Relaxed surfaces of Co6Si2B (P-62m)

Miller indices refer to the conventional cell with roughly a = 6.3 Å, c = 2.7 Å. A slab's termination, or an adsorbate's site, needn't be the most stable one. Unless it was free, the lattice is the bulk crystal's, which may come from another functional.

A (11-21) slab (10 B, 60 Co and 20 Si atoms), relaxed in RPBE with the first 30 atoms held:
90
Lattice="8.2817 0 0 0 11.0483 0 0 0 23.2713" pbc="T T F"
Co 3.595 0 10.119
B 5.652 0 10.108
B 1.511 5.524 10.108
Co 7.735 5.524 10.119
Si 0.599 1.874 11.105
Si 4.74 3.651 11.105
Si 4.74 7.398 11.105
Si 0.599 9.175 11.105
Co 2.933 2.136 11.332
Co 7.074 3.388 11.332
Co 7.074 7.66 11.332
Co 2.933 8.912 11.332
Co 5.338 1.332 11.62
Co 1.197 4.192 11.62
Co 1.197 6.856 11.62
Co 5.338 9.717 11.62
Co 7.532 0 11.726
Co 3.391 5.524 11.726
Co 1.832 0 12.166
B 3.889 0 12.155
Co 5.972 5.524 12.166
B 8.03 5.524 12.155
Si 7.118 1.874 13.152
Si 2.977 3.651 13.152
Si 2.977 7.398 13.152
Si 7.118 9.175 13.152
Co 1.17 2.136 13.38
Co 5.311 3.388 13.38
Co 5.311 7.66 13.38
Co 1.17 8.912 13.38
Si 4.104 1.911 7.051
Si 8.245 3.613 7.051
Si 8.245 7.435 7.051
Si 4.104 9.138 7.051
Co 6.427 2.097 7.315
Co 2.286 3.427 7.315
Co 2.286 7.621 7.315
Co 6.427 8.951 7.315
Co 2.709 0 7.645
Co 0.522 1.282 7.615
Co 4.663 4.242 7.615
Co 6.85 5.524 7.645
Co 4.663 6.806 7.615
Co 0.522 9.766 7.615
B 7.223 0 7.726
B 3.082 5.524 7.726
Co 5.239 0 8.067
Co 1.098 5.524 8.067
Si 2.41 1.874 9.027
Si 6.551 3.65 9.027
Si 6.551 7.398 9.027
Si 2.41 9.175 9.027
Co 4.727 2.163 9.33
Co 0.586 3.361 9.33
Co 0.586 7.687 9.33
Co 4.727 8.885 9.33
Co 7.131 1.284 9.514
Co 2.991 4.24 9.514
Co 2.991 6.808 9.514
Co 7.131 9.764 9.514
Co 1.055 0 9.71
Co 5.196 5.524 9.71
Co 3.602 1.356 13.668
Co 7.743 4.168 13.668
Co 7.743 6.88 13.668
Co 3.602 9.692 13.668
Co 5.745 0 13.766
Co 1.604 5.524 13.766
Co 0.067 0 14.116
Co 4.207 5.524 14.116
B 2.143 0 14.166
B 6.284 5.524 14.166
Co 7.614 2.027 15.397
Co 3.473 3.497 15.397
Co 3.473 7.551 15.397
Co 7.614 9.021 15.397
Si 5.22 1.957 15.451
Si 1.079 3.568 15.451
Si 1.079 7.481 15.451
Si 5.22 9.092 15.451
Co 3.91 0 15.696
Co 1.744 1.251 15.666
Co 5.885 4.273 15.666
Co 8.05 5.524 15.696
Co 5.885 6.776 15.666
Co 1.744 9.797 15.666
Co 6.424 0 16.045
Co 2.283 5.524 16.045
B 0.159 0 16.105
B 4.3 5.524 16.105

A (11-21) slab (10 B, 60 Co and 20 Si atoms), relaxed in RPBE with the first 46 atoms held:
90
Lattice="8.2817 0 0 0 11.0483 0 0 0 23.2713" pbc="T T F"
B 0.159 0 5.916
B 4.3 5.524 5.916
Co 6.424 0 5.976
Co 2.283 5.524 5.976
Co 3.91 0 6.325
Co 8.05 5.524 6.325
Co 1.744 1.251 6.356
Co 5.885 4.273 6.356
Co 5.885 6.776 6.356
Co 1.744 9.797 6.356
Si 5.22 1.957 6.57
Co 7.614 2.027 6.624
Co 3.473 3.497 6.624
Si 1.079 3.568 6.57
Si 1.079 7.481 6.57
Co 3.473 7.551 6.624
Co 7.614 9.021 6.624
Si 5.22 9.092 6.57
Co 0.067 0 7.906
B 2.143 0 7.855
Co 4.207 5.524 7.906
B 6.284 5.524 7.855
Co 5.745 0 8.255
Co 1.604 5.524 8.255
Co 3.602 1.356 8.353
Co 7.743 4.168 8.353
Co 7.743 6.88 8.353
Co 3.602 9.692 8.353
Co 1.17 2.136 8.641
Co 5.311 3.388 8.641
Co 5.311 7.66 8.641
Co 1.17 8.912 8.641
Si 7.118 1.874 8.869
Si 2.977 3.651 8.869
Si 2.977 7.398 8.869
Si 7.118 9.175 8.869
Co 1.832 0 9.855
B 3.889 0 9.866
Co 5.972 5.524 9.855
B 8.03 5.524 9.866
Co 7.532 0 10.295
Co 3.391 5.524 10.295
Co 5.338 1.332 10.401
Co 1.197 4.192 10.401
Co 1.197 6.856 10.401
Co 5.338 9.717 10.401
Co 2.904 2.137 10.728
Co 7.045 3.387 10.728
Co 7.045 7.661 10.728
Co 2.904 8.911 10.728
Si 0.57 1.871 10.886
Si 4.711 3.653 10.886
Si 4.711 7.395 10.886
Si 0.57 9.177 10.886
Co 3.618 0 11.906
B 5.662 0 11.948
B 1.521 5.524 11.948
Co 7.759 5.524 11.906
Co 1.075 0 12.301
Co 5.216 5.524 12.301
Co 7.148 1.281 12.516
Co 3.007 4.243 12.516
Co 3.007 6.805 12.516
Co 7.148 9.768 12.516
Co 4.75 2.175 12.688
Co 0.609 3.349 12.688
Co 0.609 7.699 12.688
Co 4.75 8.873 12.688
Si 2.433 1.869 13.016
Si 6.573 3.656 13.016
Si 6.573 7.393 13.016
Si 2.433 9.18 13.016
Co 5.246 0 13.968
Co 1.105 5.524 13.968
B 7.233 0 14.308
B 3.092 5.524 14.308
Co 2.72 0 14.391
Co 0.535 1.279 14.407
Co 4.676 4.245 14.407
Co 6.861 5.524 14.391
Co 4.676 6.803 14.407
Co 0.535 9.77 14.407
Co 6.44 2.093 14.716
Co 2.299 3.432 14.716
Co 2.299 7.617 14.716
Co 6.44 8.956 14.716
Si 4.119 1.916 14.972
Si 8.26 3.608 14.972
Si 8.26 7.441 14.972
Si 4.119 9.132 14.972

A (11-21) slab with H added as an adsorbate (10 B, 60 Co, 1 H and 20 Si atoms, net moment 0.6 μB), relaxed in RPBE with the first 48 atoms held:
91
Lattice="8.2817 0 0 0 11.0483 0 0 0 23.2713" pbc="T T F"
Si 4.104 1.911 5.801
Si 8.245 3.613 5.801
Si 8.245 7.435 5.801
Si 4.104 9.138 5.801
Co 6.427 2.097 6.065
Co 2.286 3.427 6.065
Co 2.286 7.621 6.065
Co 6.427 8.951 6.065
Co 2.709 0 6.395
Co 0.522 1.282 6.365
Co 4.663 4.242 6.365
Co 6.85 5.524 6.395
Co 4.663 6.806 6.365
Co 0.522 9.766 6.365
B 7.223 0 6.476
B 3.082 5.524 6.476
Co 5.239 0 6.817
Co 1.098 5.524 6.817
Si 2.41 1.874 7.777
Si 6.551 3.65 7.777
Si 6.551 7.398 7.777
Si 2.41 9.175 7.777
Co 4.727 2.163 8.08
Co 0.586 3.361 8.08
Co 0.586 7.687 8.08
Co 4.727 8.885 8.08
Co 7.131 1.284 8.264
Co 2.991 4.24 8.264
Co 2.991 6.808 8.264
Co 7.131 9.764 8.264
Co 1.055 0 8.46
Co 5.196 5.524 8.46
Co 3.595 0 8.869
B 5.652 0 8.858
B 1.511 5.524 8.858
Co 7.735 5.524 8.869
Si 0.599 1.874 9.855
Si 4.74 3.651 9.855
Si 4.74 7.398 9.855
Si 0.599 9.175 9.855
Co 2.933 2.136 10.082
Co 7.074 3.388 10.082
Co 7.074 7.66 10.082
Co 2.933 8.912 10.082
Co 5.338 1.332 10.37
Co 1.197 4.192 10.37
Co 1.197 6.856 10.37
Co 5.338 9.717 10.37
Co 7.517 0 10.403
Co 3.371 5.524 10.399
Co 1.837 0 10.929
B 3.891 0 10.899
Co 5.976 5.524 10.922
B 8.028 5.524 10.896
Si 7.182 1.854 11.828
Si 3.047 3.672 11.822
Si 3.047 7.376 11.822
Si 7.182 9.195 11.828
Co 1.23 2.231 12.19
Co 5.377 3.303 12.21
Co 5.377 7.745 12.21
Co 1.23 8.817 12.19
Co 3.613 1.352 12.412
Co 7.75 4.18 12.408
Co 7.75 6.868 12.408
Co 3.613 9.696 12.412
Co 5.801 0 12.553
Co 1.648 5.524 12.567
Co 0.134 0 12.776
Co 4.264 5.524 12.758
B 2.18 0 12.942
B 6.297 5.523 12.947
Co 7.508 1.939 14.083
Co 3.351 3.582 14.072
Co 3.351 7.466 14.072
Co 7.508 9.11 14.084
Si 5.103 2 14.268
Si 0.952 3.549 14.26
Si 0.952 7.499 14.26
Si 5.102 9.048 14.268
Co 1.677 1.25 14.427
Co 1.677 9.798 14.427
Co 3.859 0 14.459
Co 5.802 4.295 14.48
Co 7.981 5.524 14.499
Co 5.802 6.753 14.479
B 0.057 0 14.776
B 4.148 5.524 14.753
Co 6.273 0 14.91
Co 2.107 5.524 14.923
H 6.59 5.524 15.51

A (11-21) slab with H added as an adsorbate (10 B, 60 Co, 1 H and 20 Si atoms, net moment 1 μB), relaxed in RPBE with the first 46 atoms held:
91
Lattice="8.2817 0 0 0 11.0483 0 0 0 23.2713" pbc="T T F"
B 0.159 0 5.916
B 4.3 5.524 5.916
Co 6.424 0 5.976
Co 2.283 5.524 5.976
Co 3.91 0 6.325
Co 8.05 5.524 6.325
Co 1.744 1.251 6.356
Co 5.885 4.273 6.356
Co 5.885 6.776 6.356
Co 1.744 9.797 6.356
Si 5.22 1.957 6.57
Co 7.614 2.027 6.624
Co 3.473 3.497 6.624
Si 1.079 3.568 6.57
Si 1.079 7.481 6.57
Co 3.473 7.551 6.624
Co 7.614 9.021 6.624
Si 5.22 9.092 6.57
Co 0.067 0 7.906
B 2.143 0 7.855
Co 4.207 5.524 7.906
B 6.284 5.524 7.855
Co 5.745 0 8.255
Co 1.604 5.524 8.255
Co 3.602 1.356 8.353
Co 7.743 4.168 8.353
Co 7.743 6.88 8.353
Co 3.602 9.692 8.353
Co 1.17 2.136 8.641
Co 5.311 3.388 8.641
Co 5.311 7.66 8.641
Co 1.17 8.912 8.641
Si 7.118 1.874 8.869
Si 2.977 3.651 8.869
Si 2.977 7.398 8.869
Si 7.118 9.175 8.869
Co 1.832 0 9.855
B 3.889 0 9.866
Co 5.972 5.524 9.855
B 8.03 5.524 9.866
Co 7.532 0 10.295
Co 3.391 5.524 10.295
Co 5.338 1.332 10.401
Co 1.197 4.192 10.401
Co 1.197 6.856 10.401
Co 5.338 9.717 10.401
Co 2.901 2.135 10.732
Co 7.047 3.39 10.723
Co 7.047 7.659 10.723
Co 2.901 8.913 10.732
Si 0.569 1.869 10.887
Si 4.71 3.653 10.884
Si 4.71 7.395 10.884
Si 0.569 9.179 10.887
Co 3.621 0 11.907
B 5.669 0 11.94
B 1.524 5.524 11.946
Co 7.764 5.524 11.907
Co 1.07 0 12.3
Co 5.214 5.524 12.299
Co 7.145 1.284 12.514
Co 3.007 4.243 12.519
Co 3.007 6.805 12.519
Co 7.145 9.764 12.514
Co 4.747 2.181 12.683
Co 0.617 3.338 12.694
Co 0.617 7.71 12.694
Co 4.747 8.867 12.683
Si 2.434 1.855 13.032
Si 6.574 3.66 13.005
Si 6.574 7.388 13.005
Si 2.434 9.194 13.032
Co 5.243 0 13.953
Co 1.108 5.524 13.969
B 7.239 0 14.263
B 3.099 5.524 14.305
Co 2.748 0 14.433
Co 0.533 1.282 14.439
Co 4.682 4.246 14.405
Co 6.864 5.524 14.386
Co 4.682 6.802 14.405
Co 0.533 9.766 14.439
Co 6.436 2.109 14.702
Co 2.31 3.441 14.715
Co 2.31 7.607 14.715
Co 6.436 8.94 14.702
Si 4.131 1.912 14.97
Si 8.263 3.604 14.968
Si 8.263 7.444 14.968
Si 4.131 9.136 14.97
H 1.302 0 15.333

A (11-21) slab with O added as an adsorbate (10 B, 60 Co, 1 O and 20 Si atoms, net moment 0.8 μB), relaxed in RPBE with the first 48 atoms held:
91
Lattice="8.2817 0 0 0 11.0483 0 0 0 23.2713" pbc="T T F"
Si 4.104 1.911 5.801
Si 8.245 3.613 5.801
Si 8.245 7.435 5.801
Si 4.104 9.138 5.801
Co 6.427 2.097 6.065
Co 2.286 3.427 6.065
Co 2.286 7.621 6.065
Co 6.427 8.951 6.065
Co 2.709 0 6.395
Co 0.522 1.282 6.365
Co 4.663 4.242 6.365
Co 6.85 5.524 6.395
Co 4.663 6.806 6.365
Co 0.522 9.766 6.365
B 7.223 0 6.476
B 3.082 5.524 6.476
Co 5.239 0 6.817
Co 1.098 5.524 6.817
Si 2.41 1.874 7.777
Si 6.551 3.65 7.777
Si 6.551 7.398 7.777
Si 2.41 9.175 7.777
Co 4.727 2.163 8.08
Co 0.586 3.361 8.08
Co 0.586 7.687 8.08
Co 4.727 8.885 8.08
Co 7.131 1.284 8.264
Co 2.991 4.24 8.264
Co 2.991 6.808 8.264
Co 7.131 9.764 8.264
Co 1.055 0 8.46
Co 5.196 5.524 8.46
Co 3.595 0 8.869
B 5.652 0 8.858
B 1.511 5.524 8.858
Co 7.735 5.524 8.869
Si 0.599 1.874 9.855
Si 4.74 3.651 9.855
Si 4.74 7.398 9.855
Si 0.599 9.175 9.855
Co 2.933 2.136 10.082
Co 7.074 3.388 10.082
Co 7.074 7.66 10.082
Co 2.933 8.912 10.082
Co 5.338 1.332 10.37
Co 1.197 4.192 10.37
Co 1.197 6.856 10.37
Co 5.338 9.717 10.37
Co 7.531 0 10.439
Co 3.377 5.524 10.408
Co 1.815 0 10.936
B 3.873 0 10.897
Co 5.979 5.524 10.925
B 8.03 5.524 10.892
Si 7.175 1.855 11.848
Si 3.026 3.664 11.835
Si 3.026 7.384 11.835
Si 7.175 9.193 11.848
Co 1.22 2.193 12.195
Co 5.361 3.306 12.171
Co 5.361 7.742 12.171
Co 1.22 8.855 12.195
Co 3.591 1.346 12.418
Co 7.758 4.176 12.408
Co 7.758 6.872 12.408
Co 3.591 9.702 12.418
Co 5.747 0 12.495
Co 1.662 5.524 12.551
Co 4.269 5.524 12.783
B 2.117 0 12.939
B 6.321 5.524 12.93
Co 0.059 0 12.957
Co 7.541 2.069 14.092
Co 3.411 3.562 14.082
Co 3.411 7.487 14.082
Co 7.541 8.979 14.092
Si 5.144 1.986 14.246
Si 1.034 3.582 14.227
Si 1.034 7.467 14.227
Si 5.144 9.062 14.246
Co 3.96 0 14.431
Co 5.838 4.28 14.419
Co 5.838 6.768 14.419
Co 1.799 1.287 14.454
Co 8.001 5.524 14.463
Co 1.799 9.762 14.454
Co 6.387 0 14.767
B 4.227 5.524 14.789
Co 2.194 5.524 14.901
B 0.048 0 15.122
O 1.118 0 15.935

A (11-21) slab with O added as an adsorbate (10 B, 60 Co, 1 O and 20 Si atoms, net moment 0.3 μB), relaxed in RPBE with the first 48 atoms held:
91
Lattice="8.2817 0 0 0 11.0483 0 0 0 23.2713" pbc="T T F"
Si 4.104 1.911 5.801
Si 8.245 3.613 5.801
Si 8.245 7.435 5.801
Si 4.104 9.138 5.801
Co 6.427 2.097 6.065
Co 2.286 3.427 6.065
Co 2.286 7.621 6.065
Co 6.427 8.951 6.065
Co 2.709 0 6.395
Co 0.522 1.282 6.365
Co 4.663 4.242 6.365
Co 6.85 5.524 6.395
Co 4.663 6.806 6.365
Co 0.522 9.766 6.365
B 7.223 0 6.476
B 3.082 5.524 6.476
Co 5.239 0 6.817
Co 1.098 5.524 6.817
Si 2.41 1.874 7.777
Si 6.551 3.65 7.777
Si 6.551 7.398 7.777
Si 2.41 9.175 7.777
Co 4.727 2.163 8.08
Co 0.586 3.361 8.08
Co 0.586 7.687 8.08
Co 4.727 8.885 8.08
Co 7.131 1.284 8.264
Co 2.991 4.24 8.264
Co 2.991 6.808 8.264
Co 7.131 9.764 8.264
Co 1.055 0 8.46
Co 5.196 5.524 8.46
Co 3.595 0 8.869
B 5.652 0 8.858
B 1.511 5.524 8.858
Co 7.735 5.524 8.869
Si 0.599 1.874 9.855
Si 4.74 3.651 9.855
Si 4.74 7.398 9.855
Si 0.599 9.175 9.855
Co 2.933 2.136 10.082
Co 7.074 3.388 10.082
Co 7.074 7.66 10.082
Co 2.933 8.912 10.082
Co 5.338 1.332 10.37
Co 1.197 4.192 10.37
Co 1.197 6.856 10.37
Co 5.338 9.717 10.37
Co 3.375 5.524 10.414
Co 7.539 0 10.451
Co 1.825 0 10.941
B 3.879 0 10.888
Co 5.965 5.524 10.923
B 8.022 5.524 10.877
Si 7.169 1.846 11.826
Si 3.024 3.659 11.849
Si 3.024 7.389 11.849
Si 7.169 9.202 11.826
Co 1.213 2.192 12.175
Co 5.365 3.315 12.168
Co 5.365 7.733 12.168
Co 1.213 8.856 12.175
Co 3.622 1.347 12.396
Co 7.758 4.192 12.399
Co 7.758 6.856 12.399
Co 3.622 9.701 12.396
Co 1.634 5.524 12.53
Co 5.823 0 12.59
Co 4.24 5.524 12.808
B 2.167 0 12.941
B 6.301 5.524 12.928
Co 0.096 0 13.029
Co 7.515 2.102 14.03
Co 7.515 8.946 14.03
Co 3.425 3.523 14.1
Co 3.425 7.525 14.1
Si 5.158 1.946 14.213
Si 1.035 3.566 14.236
Si 1.035 7.482 14.236
Si 5.158 9.103 14.213
Co 3.938 0 14.449
Co 1.79 1.281 14.411
Co 5.838 4.277 14.415
Co 5.838 6.772 14.415
Co 1.79 9.767 14.411
Co 8.014 5.524 14.451
Co 2.225 5.524 14.837
B 4.245 5.524 14.813
Co 6.4 0 14.984
B 0.407 0 15.256
O 7.827 0 16.254

A (11-21) slab (10 B, 60 Co and 20 Si atoms), relaxed in RPBE with the first 48 atoms held:
90
Lattice="8.2817 0 0 0 11.0483 0 0 0 23.2713" pbc="T T F"
Si 4.104 1.911 5.801
Si 8.245 3.613 5.801
Si 8.245 7.435 5.801
Si 4.104 9.138 5.801
Co 6.427 2.097 6.065
Co 2.286 3.427 6.065
Co 2.286 7.621 6.065
Co 6.427 8.951 6.065
Co 2.709 0 6.395
Co 0.522 1.282 6.365
Co 4.663 4.242 6.365
Co 6.85 5.524 6.395
Co 4.663 6.806 6.365
Co 0.522 9.766 6.365
B 7.223 0 6.476
B 3.082 5.524 6.476
Co 5.239 0 6.817
Co 1.098 5.524 6.817
Si 2.41 1.874 7.777
Si 6.551 3.65 7.777
Si 6.551 7.398 7.777
Si 2.41 9.175 7.777
Co 4.727 2.163 8.08
Co 0.586 3.361 8.08
Co 0.586 7.687 8.08
Co 4.727 8.885 8.08
Co 7.131 1.284 8.264
Co 2.991 4.24 8.264
Co 2.991 6.808 8.264
Co 7.131 9.764 8.264
Co 1.055 0 8.46
Co 5.196 5.524 8.46
Co 3.595 0 8.869
B 5.652 0 8.858
B 1.511 5.524 8.858
Co 7.735 5.524 8.869
Si 0.599 1.874 9.855
Si 4.74 3.651 9.855
Si 4.74 7.398 9.855
Si 0.599 9.175 9.855
Co 2.933 2.136 10.082
Co 7.074 3.388 10.082
Co 7.074 7.66 10.082
Co 2.933 8.912 10.082
Co 5.338 1.332 10.37
Co 1.197 4.192 10.37
Co 1.197 6.856 10.37
Co 5.338 9.717 10.37
Co 7.517 0 10.404
Co 3.377 5.524 10.406
Co 1.834 0 10.933
B 3.887 0 10.9
Co 5.977 5.524 10.932
B 8.03 5.524 10.899
Si 7.181 1.853 11.832
Si 3.04 3.671 11.832
Si 3.04 7.378 11.832
Si 7.181 9.195 11.832
Co 1.228 2.224 12.186
Co 5.37 3.299 12.186
Co 5.37 7.749 12.186
Co 1.228 8.824 12.186
Co 3.611 1.353 12.411
Co 7.754 4.172 12.411
Co 7.754 6.876 12.411
Co 3.611 9.696 12.411
Co 5.79 0 12.553
Co 1.658 5.524 12.554
Co 0.126 0 12.786
Co 4.271 5.524 12.784
B 2.178 0 12.947
B 6.321 5.524 12.946
Co 7.516 1.956 14.089
Co 3.375 3.573 14.088
Co 3.375 7.475 14.088
Co 7.516 9.092 14.089
Si 5.11 1.971 14.264
Si 0.972 3.555 14.262
Si 0.972 7.494 14.262
Si 5.11 9.078 14.264
Co 1.677 1.253 14.428
Co 5.819 4.272 14.428
Co 5.819 6.777 14.428
Co 1.677 9.795 14.428
Co 3.851 0 14.465
Co 7.992 5.524 14.465
B 0.069 0 14.789
B 4.208 5.524 14.786
Co 6.3 0 14.9
Co 2.156 5.524 14.905

A (11-21) slab (10 B, 60 Co and 20 Si atoms), relaxed in r2SCAN with the first 30 atoms held:
90
Lattice="8.1753 0 0 0 10.9007 0 0 0 23.1974" pbc="T T F"
Co 1.676 0 10.101
B 3.722 0 10.103
Co 5.763 5.45 10.101
B 7.81 5.45 10.103
Si 6.857 1.895 11.066
Si 2.769 3.555 11.066
Si 2.769 7.345 11.066
Si 6.857 9.006 11.066
Co 0.98 2.063 11.291
Co 5.067 3.387 11.291
Co 5.067 7.513 11.291
Co 0.98 8.838 11.291
Co 3.381 1.311 11.606
Co 7.468 4.139 11.606
Co 7.468 6.761 11.606
Co 3.381 9.59 11.606
Co 5.574 0 11.738
Co 1.486 5.45 11.738
B 1.932 0 12.131
Co 8.06 0 12.129
Co 3.973 5.45 12.129
B 6.019 5.45 12.131
Si 5.066 1.895 13.094
Si 0.979 3.555 13.094
Si 0.979 7.345 13.094
Si 5.066 9.006 13.094
Co 7.364 2.063 13.319
Co 3.277 3.387 13.319
Co 3.277 7.513 13.319
Co 7.364 8.838 13.319
Si 2.235 1.842 7.063
Si 6.323 3.608 7.063
Si 6.323 7.293 7.063
Si 2.235 9.058 7.063
Co 4.556 2.035 7.329
Co 0.468 3.415 7.329
Co 0.468 7.486 7.329
Co 4.556 8.865 7.329
Co 0.786 0 7.545
Co 4.874 5.45 7.545
Co 6.865 1.306 7.643
Co 2.777 4.144 7.643
Co 2.777 6.756 7.643
Co 6.865 9.595 7.643
B 5.339 0 7.765
B 1.251 5.45 7.765
Co 3.339 0 8.054
Co 7.427 5.45 8.054
Si 0.547 1.828 9.015
Si 4.634 3.622 9.015
Si 4.634 7.278 9.015
Si 0.547 9.073 9.015
Co 2.829 2.113 9.317
Co 6.916 3.338 9.317
Co 6.916 7.563 9.317
Co 2.829 8.788 9.317
Co 5.187 1.277 9.512
Co 1.099 4.173 9.512
Co 1.099 6.727 9.512
Co 5.187 9.624 9.512
Co 7.391 0 9.722
Co 3.303 5.45 9.722
Co 1.618 1.338 13.621
Co 5.705 4.112 13.621
Co 5.705 6.789 13.621
Co 1.618 9.562 13.621
Co 3.742 0 13.722
Co 7.83 5.45 13.722
B 0.155 0 14.126
Co 6.246 0 14.083
Co 2.159 5.45 14.083
B 4.242 5.45 14.126
Co 5.603 1.984 15.335
Co 1.516 3.466 15.335
Co 1.516 7.434 15.335
Co 5.603 8.917 15.335
Si 3.22 1.911 15.35
Si 7.307 3.54 15.35
Si 7.307 7.361 15.35
Si 3.22 8.99 15.35
Co 7.956 1.246 15.612
Co 3.868 4.205 15.612
Co 3.868 6.696 15.612
Co 7.956 9.655 15.612
Co 1.876 0 15.653
Co 5.964 5.45 15.653
Co 4.394 0 16.005
Co 0.306 5.45 16.005
B 6.395 0 16.079
B 2.307 5.45 16.079

A (11-21) slab (10 B, 60 Co and 20 Si atoms), relaxed in r2SCAN with the first 48 atoms held:
90
Lattice="8.1753 0 0 0 10.9007 0 0 0 23.1974" pbc="T T F"
Si 2.235 1.842 5.813
Si 6.323 3.608 5.813
Si 6.323 7.293 5.813
Si 2.235 9.058 5.813
Co 4.556 2.035 6.079
Co 0.468 3.415 6.079
Co 0.468 7.486 6.079
Co 4.556 8.865 6.079
Co 0.786 0 6.295
Co 4.874 5.45 6.295
Co 6.865 1.306 6.393
Co 2.777 4.144 6.393
Co 2.777 6.756 6.393
Co 6.865 9.595 6.393
B 5.339 0 6.515
B 1.251 5.45 6.515
Co 3.339 0 6.804
Co 7.427 5.45 6.804
Si 0.547 1.828 7.765
Si 4.634 3.622 7.765
Si 4.634 7.278 7.765
Si 0.547 9.073 7.765
Co 2.829 2.113 8.067
Co 6.916 3.338 8.067
Co 6.916 7.563 8.067
Co 2.829 8.788 8.067
Co 5.187 1.277 8.262
Co 1.099 4.173 8.262
Co 1.099 6.727 8.262
Co 5.187 9.624 8.262
Co 7.391 0 8.472
Co 3.303 5.45 8.472
Co 1.676 0 8.851
B 3.722 0 8.853
Co 5.763 5.45 8.851
B 7.81 5.45 8.853
Si 6.857 1.895 9.816
Si 2.769 3.555 9.816
Si 2.769 7.345 9.816
Si 6.857 9.006 9.816
Co 0.98 2.063 10.041
Co 5.067 3.387 10.041
Co 5.067 7.513 10.041
Co 0.98 8.838 10.041
Co 3.381 1.311 10.356
Co 7.468 4.139 10.356
Co 7.468 6.761 10.356
Co 3.381 9.59 10.356
Co 5.545 0 10.359
Co 1.457 5.45 10.359
B 1.942 0 10.879
Co 8.048 0 10.898
Co 3.96 5.45 10.898
B 6.03 5.45 10.879
Si 5.165 1.839 11.764
Si 1.077 3.612 11.764
Si 1.077 7.289 11.764
Si 5.165 9.062 11.764
Co 7.462 2.184 12.169
Co 3.374 3.266 12.169
Co 3.374 7.634 12.169
Co 7.462 8.717 12.169
Co 1.611 1.336 12.381
Co 5.698 4.115 12.381
Co 5.698 6.786 12.381
Co 1.611 9.565 12.381
Co 3.783 0 12.481
Co 7.87 5.45 12.481
Co 6.325 0 12.691
Co 2.237 5.45 12.691
B 0.171 0 12.905
B 4.258 5.45 12.905
Co 5.454 1.915 14.001
Co 1.366 3.535 14.001
Co 1.366 7.366 14.001
Co 5.454 8.985 14.001
Si 3.071 1.933 14.222
Si 7.159 3.518 14.222
Si 7.159 7.383 14.222
Si 3.071 8.968 14.222
Co 1.78 0 14.442
Co 7.854 1.246 14.39
Co 3.767 4.205 14.39
Co 5.868 5.45 14.442
Co 3.767 6.696 14.39
Co 7.854 9.655 14.39
B 6.22 0 14.674
B 2.132 5.45 14.674
Co 4.193 0 14.831
Co 0.105 5.45 14.831

A (11-21) slab (10 B, 60 Co and 20 Si atoms), relaxed in r2SCAN with the first 46 atoms held:
90
Lattice="8.1753 0 0 0 10.9007 0 0 0 23.1974" pbc="T T F"
Co 4.394 0 5.942
B 6.395 0 5.869
Co 0.306 5.45 5.942
B 2.307 5.45 5.869
Co 1.876 0 6.295
Co 7.956 1.246 6.335
Co 3.868 4.205 6.335
Co 5.964 5.45 6.295
Co 3.868 6.696 6.335
Co 7.956 9.655 6.335
Si 3.22 1.911 6.597
Co 5.603 1.984 6.612
Co 1.516 3.466 6.612
Si 7.307 3.54 6.597
Co 1.516 7.434 6.612
Si 7.307 7.361 6.597
Co 5.603 8.917 6.612
Si 3.22 8.99 6.597
B 0.155 0 7.821
B 4.242 5.45 7.821
Co 6.246 0 7.864
Co 2.159 5.45 7.864
Co 3.742 0 8.225
Co 7.83 5.45 8.225
Co 1.618 1.338 8.326
Co 5.705 4.112 8.326
Co 5.705 6.789 8.326
Co 1.618 9.562 8.326
Co 7.364 2.063 8.629
Co 3.277 3.387 8.629
Co 3.277 7.513 8.629
Co 7.364 8.838 8.629
Si 5.066 1.895 8.853
Si 0.979 3.555 8.853
Si 0.979 7.345 8.853
Si 5.066 9.006 8.853
B 1.932 0 9.816
Co 8.06 0 9.819
Co 3.973 5.45 9.819
B 6.019 5.45 9.816
Co 5.574 0 10.21
Co 1.486 5.45 10.21
Co 3.381 1.311 10.341
Co 7.468 4.139 10.341
Co 7.468 6.761 10.341
Co 3.381 9.59 10.341
Co 0.965 2.067 10.691
Co 5.053 3.383 10.691
Co 5.053 7.517 10.691
Co 0.965 8.834 10.691
Si 6.838 1.874 10.852
Si 2.75 3.576 10.852
Si 2.75 7.325 10.852
Si 6.838 9.026 10.852
Co 1.715 0 11.873
B 3.732 0 11.874
Co 5.802 5.45 11.873
B 7.82 5.45 11.874
Co 7.414 0 12.227
Co 3.326 5.45 12.227
Co 5.206 1.273 12.448
Co 1.119 4.177 12.448
Co 1.119 6.723 12.448
Co 5.206 9.628 12.448
Co 2.86 2.135 12.623
Co 6.948 3.315 12.623
Co 6.948 7.586 12.623
Co 2.86 8.765 12.623
Si 0.578 1.819 12.953
Si 4.666 3.631 12.953
Si 4.666 7.27 12.953
Si 0.578 9.081 12.953
Co 3.352 0 13.896
Co 7.44 5.45 13.896
B 5.343 0 14.199
B 1.255 5.45 14.199
Co 6.877 1.306 14.311
Co 2.79 4.144 14.311
Co 2.79 6.756 14.311
Co 6.877 9.595 14.311
Co 0.776 0 14.434
Co 4.864 5.45 14.434
Co 4.574 2.038 14.63
Co 0.487 3.413 14.63
Co 0.487 7.488 14.63
Co 4.574 8.863 14.63
Si 2.258 1.836 14.879
Si 6.346 3.614 14.879
Si 6.346 7.287 14.879
Si 2.258 9.064 14.879
